Relaxed surfaces of AsRu2Si3Ir2 (P21/c)

Miller indices refer to the conventional cell with roughly a = 12.5 Å, b = 5.7 Å, c = 7.1 Å, beta = 115.9°. A slab's termination, or an adsorbate's site, needn't be the most stable one. Unless it was free, the lattice is the bulk crystal's, which may come from another functional.

A (100) slab (4 As, 8 Ir, 8 Ru and 12 Si atoms), relaxed in r2SCAN:
32
Lattice="5.679 0 0 0 7.1423 0 0 0 24.3715" pbc="T T F"
As 4.612 2.922 7.167
As 3.906 6.493 7.167
Ru 0.029 0.788 8.148
Ru 2.811 4.359 8.148
Ru 2.908 1.426 8.339
Ru 5.61 4.997 8.339
Si 1.016 2.892 8.762
Si 1.824 6.463 8.762
Si 4.602 1.639 9.968
Si 3.916 5.21 9.968
Ir 2.783 3.132 10.721
Ir 0.057 6.703 10.721
Ir 2.881 0.06 10.942
Ir 5.637 3.632 10.942
Si 1.058 1.592 11.646
Si 1.782 5.163 11.646
Si 4.621 0.308 12.725
Si 3.897 3.879 12.725
Ir 2.798 1.84 13.429
Ir 0.042 5.411 13.429
Ir 5.622 2.339 13.65
Ir 2.896 5.91 13.65
Si 1.077 0.261 14.403
Si 1.763 3.832 14.403
Si 3.855 2.58 15.609
Si 4.663 6.151 15.609
Ru 2.771 0.474 16.033
Ru 0.069 4.046 16.033
Ru 5.65 1.112 16.224
Ru 2.868 4.683 16.224
As 1.773 2.549 17.205
As 1.067 6.12 17.205

A (20-1) slab (8 As, 16 Ir, 16 Ru and 24 Si atoms), relaxed in r2SCAN:
64
Lattice="5.679 0 0 0 14.2845 0 0 0 24.4845" pbc="T T F"
As 4.584 11.956 7.155
Si 4.635 4.767 7.45
Si 3.867 8.323 7.45
Si 3.897 1.205 7.511
Ru 2.819 10.406 8.009
Ir 2.829 3.285 8.078
Ir 5.676 6.832 8.072
Ru 0.013 14.066 8.114
Ru 5.61 9.844 8.219
Ir 5.608 2.76 8.327
Ir 2.906 6.287 8.316
Ru 2.932 13.473 8.344
Si 1.757 1.232 8.797
Si 1.086 4.792 8.817
Si 1.727 8.358 8.766
As 1.082 11.936 8.827
Si 3.904 2.629 10.05
As 3.944 9.783 9.986
Si 4.6 13.307 10.038
Si 4.61 6.192 10.055
Ru 0.064 8.242 10.726
Ir 0.046 1.099 10.782
Ir 2.812 4.67 10.824
Ru 2.809 11.872 10.838
Ru 2.869 7.694 10.946
Ir 2.875 0.606 10.983
Ir 5.659 4.183 10.996
Ru 5.64 11.339 11.023
Si 1.779 2.638 11.7
Si 1.089 6.231 11.666
As 1.748 9.771 11.734
Si 1.073 13.358 11.666
Si 4.618 0.344 12.785
Si 3.912 3.908 12.819
As 4.587 7.495 12.75
Si 3.928 11.035 12.819
Ir 0.036 2.376 13.501
Ru 2.801 5.927 13.461
Ru 0.03 9.571 13.539
Ir 2.82 13.083 13.489
Ru 5.648 5.394 13.647
Ir 2.886 1.882 13.703
Ir 5.652 12.596 13.66
Ru 2.904 9.024 13.759
Si 1.064 0.352 14.435
Si 1.761 3.959 14.447
Si 1.771 11.074 14.429
As 1.105 7.483 14.499
Si 4.597 1.75 15.687
As 3.921 5.33 15.658
Si 4.566 8.908 15.718
Si 3.926 12.474 15.668
Ru 0.092 3.793 16.14
Ir 2.769 0.222 16.157
Ir 0.067 10.979 16.168
Ru 2.771 7.422 16.266
Ru 2.852 3.2 16.371
Ir 2.836 10.434 16.412
Ir 5.669 13.981 16.407
Ru 5.659 6.86 16.475
Si 1.058 1.776 16.973
Si 1.027 8.943 17.035
Si 1.795 12.499 17.035
As 1.745 5.31 17.329
